Relaxed structures: P63mc GaN(10-10) on I4/mmm Ba4As2O(001)

5 cells of GaN(10-10) on 3 of Ba4As2O(001), with [0001] along [010]; the film is strained by −0.9% and −3.2% in the plane and +1.4% along its normal. The learned potential PET-MAD placed the film on the substrate, for up to three pairs of terminations. DFT then relaxed up to 6 Å on each side of the interface, with the rest of the substrate held and the rest of the film rigid, and the same atoms of each slab alone.

The interface (18 As, 36 Ba, 70 Ga, 70 N and 9 O atoms), relaxed in r2SCAN+rVV10:
203
Lattice="5.1361 0 0 0 15.4082 0 0 0 57.6" pbc="T T F"
Ba 0.001 0.014 7.264
Ba 0.001 5.15 7.264
Ba 0.001 10.286 7.264
As 2.565 2.566 7.997
As 2.565 7.702 7.997
As 2.565 12.838 7.997
O 0.003 0.004 9.828
O 0.003 5.14 9.828
O 0.003 10.276 9.828
Ba 2.565 0.003 10.24
Ba 5.133 2.574 10.244
Ba 2.565 5.139 10.24
Ba 5.133 7.71 10.244
Ba 2.565 10.275 10.24
Ba 5.133 12.846 10.244
As 2.568 2.568 12.734
As 2.568 7.704 12.734
As 2.568 12.84 12.734
Ba 0 0 13.412
Ba 0 5.136 13.412
Ba 0 10.272 13.412
Ba 2.568 2.568 15.994
Ba 2.568 7.704 15.994
Ba 2.568 12.84 15.994
As 0 0 16.672
As 0 5.136 16.672
As 0 10.272 16.672
Ba 2.568 0 19.014
Ba 0 2.568 19.014
O 2.568 2.568 19.014
Ba 2.568 5.136 19.014
Ba 0 7.704 19.014
O 2.568 7.704 19.014
Ba 2.568 10.272 19.014
Ba 0 12.84 19.014
O 2.568 12.84 19.014
As 0 0 21.355
As 0 5.136 21.355
As 0 10.272 21.355
Ba 2.568 2.568 22.034
Ba 2.568 7.704 22.034
Ba 2.568 12.84 22.034
Ba 0 0 24.615
Ba 0 5.136 24.615
Ba 0 10.272 24.615
As 2.568 2.568 25.294
As 2.568 7.704 25.294
As 2.568 12.84 25.294
O 0.001 0.01 27.383
O 5.132 5.119 27.362
Ba 0.001 7.691 27.394
O 5.131 10.268 27.367
Ba 2.569 0.021 27.569
Ba 2.563 5.06 27.618
Ba 2.559 10.342 27.623
Ba 0.012 12.849 27.639
Ba 0.018 2.563 27.74
As 2.531 7.698 29.862
As 2.602 12.826 30.018
As 2.641 2.667 30.177
Ba 5.021 9.879 30.443
Ba 5.036 5.505 30.501
Ba 5.039 15.267 30.582
Ga 2.276 7.516 32.443
N 0.366 7.503 32.543
Ga 2.297 13.613 32.502
Ga 2.298 1.426 32.576
N 0.409 13.719 32.639
N 0.416 1.312 32.655
Ga 2.283 4.333 32.709
N 0.421 4.443 32.694
N 0.427 10.585 32.739
Ga 2.251 10.626 32.935
N 2.988 5.973 33.445
N 3 15.212 33.426
Ga 4.933 2.859 33.525
N 2.994 9.006 33.521
Ga 4.934 12.197 33.539
N 3.008 2.864 33.634
Ga 4.936 6.004 33.593
Ga 4.935 8.982 33.589
N 3.005 12.177 33.611
Ga 4.947 15.216 33.637
Ga 2.356 15.221 35.334
N 0.417 2.886 35.407
Ga 2.34 2.877 35.439
N 0.422 5.978 35.416
Ga 2.35 5.963 35.353
N 0.419 9.037 35.421
Ga 2.346 9.026 35.412
N 0.416 12.14 35.412
Ga 2.34 12.162 35.446
N 0.431 15.217 35.448
Ga 4.924 4.42 36.348
N 2.99 7.491 36.346
Ga 4.924 10.598 36.348
N 2.99 1.326 36.359
Ga 4.924 1.358 36.361
N 2.986 4.444 36.356
Ga 4.925 7.503 36.37
N 2.985 10.583 36.353
N 2.993 13.702 36.358
Ga 4.926 13.675 36.365
N 0.42 1.348 38.182
Ga 2.356 1.345 38.194
N 0.42 4.43 38.182
Ga 2.356 4.427 38.194
N 0.42 7.512 38.182
Ga 2.356 7.509 38.194
N 0.42 10.593 38.182
Ga 2.356 10.59 38.194
N 0.42 13.675 38.182
Ga 2.356 13.672 38.194
Ga 4.925 2.889 39.146
Ga 4.925 5.97 39.146
Ga 4.925 9.052 39.146
Ga 4.925 12.134 39.146
Ga 4.925 15.215 39.146
N 2.989 2.887 39.159
N 2.989 5.969 39.159
N 2.989 9.05 39.159
N 2.989 12.132 39.159
N 2.989 15.214 39.159
N 0.42 2.889 40.977
Ga 2.356 2.886 40.99
N 0.42 5.971 40.977
Ga 2.356 5.968 40.99
Ga 2.356 9.05 40.99
N 0.42 9.053 40.977
N 0.42 12.134 40.977
Ga 2.356 12.131 40.99
N 0.42 15.216 40.977
Ga 2.356 15.213 40.99
Ga 4.925 1.348 41.942
Ga 4.925 4.429 41.942
Ga 4.925 7.511 41.942
Ga 4.925 10.593 41.942
Ga 4.925 13.674 41.942
N 2.989 1.346 41.954
N 2.989 4.428 41.954
N 2.989 7.51 41.954
N 2.989 10.591 41.954
N 2.989 13.673 41.954
N 0.42 1.348 43.773
Ga 2.356 1.345 43.785
N 0.42 4.43 43.773
Ga 2.356 4.427 43.785
N 0.42 7.512 43.773
Ga 2.356 7.509 43.785
N 0.42 10.593 43.773
Ga 2.356 10.59 43.785
N 0.42 13.675 43.773
Ga 2.356 13.672 43.785
N 2.989 2.887 44.75
Ga 4.925 2.889 44.737
N 2.989 5.969 44.75
Ga 4.925 5.97 44.737
N 2.989 9.05 44.75
Ga 4.925 9.052 44.737
N 2.989 12.132 44.75
Ga 4.925 12.134 44.737
N 2.989 15.214 44.75
Ga 4.925 15.215 44.737
N 0.43 2.886 46.564
Ga 2.37 2.886 46.59
N 0.43 5.968 46.564
Ga 2.37 5.968 46.59
N 0.43 9.05 46.564
Ga 2.37 9.049 46.59
N 0.43 12.131 46.564
Ga 2.37 12.131 46.59
N 0.43 15.213 46.564
Ga 2.37 15.213 46.59
N 2.983 1.345 47.549
Ga 4.906 1.346 47.478
N 2.983 4.427 47.549
Ga 4.906 4.428 47.478
N 2.983 7.508 47.549
Ga 4.906 7.509 47.478
N 2.983 10.59 47.549
Ga 4.906 10.591 47.478
N 2.983 13.672 47.549
Ga 4.906 13.673 47.478
N 0.442 1.345 49.36
N 0.442 4.427 49.36
N 0.442 7.509 49.36
N 0.442 10.59 49.36
N 0.442 13.672 49.36
Ga 2.367 1.345 49.459
Ga 2.367 4.426 49.459
Ga 2.367 7.508 49.459
Ga 2.367 10.59 49.459
Ga 2.367 13.671 49.459
Ga 4.749 2.887 50.04
Ga 4.749 5.968 50.04
Ga 4.749 9.05 50.04
Ga 4.749 12.132 50.04
Ga 4.749 15.213 50.04
N 2.971 2.885 50.34
N 2.971 5.966 50.34
N 2.971 9.048 50.34
N 2.971 12.13 50.34
N 2.971 15.212 50.34

The strained slab of P63mc GaN(10-10) alone (70 Ga and 70 N atoms), relaxed in r2SCAN+rVV10:
140
Lattice="5.1361 0 0 0 15.4082 0 0 0 32" pbc="T T F"
N 0.408 1.349 7.129
N 0.408 4.43 7.129
N 0.408 7.512 7.129
N 0.408 10.594 7.129
N 0.408 13.675 7.129
Ga 2.188 1.348 7.412
Ga 2.188 4.43 7.412
Ga 2.188 7.512 7.412
Ga 2.188 10.593 7.412
Ga 2.188 13.675 7.412
Ga 4.939 2.889 7.999
Ga 4.939 5.971 7.999
Ga 4.939 9.053 7.999
Ga 4.939 12.134 7.999
Ga 4.939 15.216 7.999
N 3.013 2.889 8.103
N 3.013 5.971 8.103
N 3.013 9.052 8.103
N 3.013 12.134 8.103
N 3.013 15.216 8.103
N 0.417 2.89 9.92
N 0.417 5.971 9.92
N 0.417 9.053 9.92
N 0.417 12.135 9.92
N 0.417 15.216 9.92
Ga 2.338 2.889 9.982
Ga 2.338 5.971 9.982
Ga 2.338 9.052 9.982
Ga 2.338 12.134 9.982
Ga 2.338 15.216 9.982
N 2.998 1.348 10.901
Ga 4.937 1.349 10.872
N 2.998 4.43 10.901
Ga 4.937 4.431 10.872
N 2.998 7.512 10.901
Ga 4.937 7.512 10.872
N 2.998 10.593 10.901
Ga 4.937 10.594 10.872
N 2.998 13.675 10.901
Ga 4.937 13.676 10.872
Ga 2.357 1.348 12.729
N 0.421 1.351 12.717
N 0.421 4.433 12.717
Ga 2.357 4.429 12.729
N 0.421 7.514 12.717
Ga 2.357 7.511 12.729
N 0.421 10.596 12.717
Ga 2.357 10.593 12.729
N 0.421 13.677 12.717
Ga 2.357 13.674 12.729
N 2.99 2.89 13.694
Ga 4.925 2.891 13.681
N 2.99 5.971 13.694
Ga 4.925 5.973 13.681
N 2.99 9.053 13.694
Ga 4.925 9.054 13.681
N 2.99 12.134 13.694
Ga 4.925 12.136 13.681
N 2.99 15.216 13.694
Ga 4.925 15.218 13.681
N 0.421 2.892 15.512
Ga 2.357 2.889 15.524
N 0.421 5.973 15.512
Ga 2.357 5.97 15.524
N 0.421 9.055 15.512
Ga 2.357 9.052 15.524
N 0.421 12.137 15.512
Ga 2.357 12.133 15.524
N 0.421 15.218 15.512
Ga 2.357 15.215 15.524
N 2.99 1.349 16.489
Ga 4.925 1.35 16.477
N 2.99 4.43 16.489
Ga 4.925 4.432 16.477
N 2.99 7.512 16.489
Ga 4.925 7.513 16.477
N 2.99 10.594 16.489
Ga 4.925 10.595 16.477
N 2.99 13.675 16.489
Ga 4.925 13.677 16.477
Ga 2.357 1.348 18.32
N 0.421 1.351 18.308
N 0.421 4.433 18.308
Ga 2.357 4.429 18.32
N 0.421 7.514 18.308
Ga 2.357 7.511 18.32
N 0.421 10.596 18.308
Ga 2.357 10.593 18.32
N 0.421 13.677 18.308
Ga 2.357 13.674 18.32
N 2.99 2.89 19.285
Ga 4.925 2.891 19.272
N 2.99 5.971 19.285
Ga 4.925 5.973 19.272
N 2.99 9.053 19.285
Ga 4.925 9.054 19.272
N 2.99 12.134 19.285
Ga 4.925 12.136 19.272
N 2.99 15.216 19.285
Ga 4.925 15.218 19.272
N 0.431 2.889 21.099
Ga 2.37 2.889 21.125
N 0.431 5.971 21.099
Ga 2.37 5.97 21.125
N 0.431 9.052 21.099
Ga 2.37 9.052 21.125
N 0.431 12.134 21.099
Ga 2.37 12.133 21.125
N 0.431 15.215 21.099
Ga 2.37 15.215 21.125
Ga 4.906 1.349 22.013
Ga 4.906 4.43 22.013
Ga 4.906 7.512 22.013
Ga 4.906 10.594 22.013
Ga 4.906 13.675 22.013
N 2.983 1.348 22.084
N 2.983 4.429 22.084
N 2.983 7.511 22.084
N 2.983 10.592 22.084
N 2.983 13.674 22.084
N 0.442 1.348 23.895
N 0.442 4.429 23.895
N 0.442 7.511 23.895
N 0.442 10.593 23.895
N 0.442 13.674 23.895
Ga 2.368 1.347 23.994
Ga 2.368 4.429 23.994
Ga 2.368 7.51 23.994
Ga 2.368 10.592 23.994
Ga 2.368 13.674 23.994
Ga 4.75 2.889 24.575
Ga 4.75 5.971 24.575
Ga 4.75 9.052 24.575
Ga 4.75 12.134 24.575
Ga 4.75 15.216 24.575
N 2.971 2.887 24.875
N 2.971 5.969 24.875
N 2.971 9.051 24.875
N 2.971 12.132 24.875
N 2.971 15.214 24.875
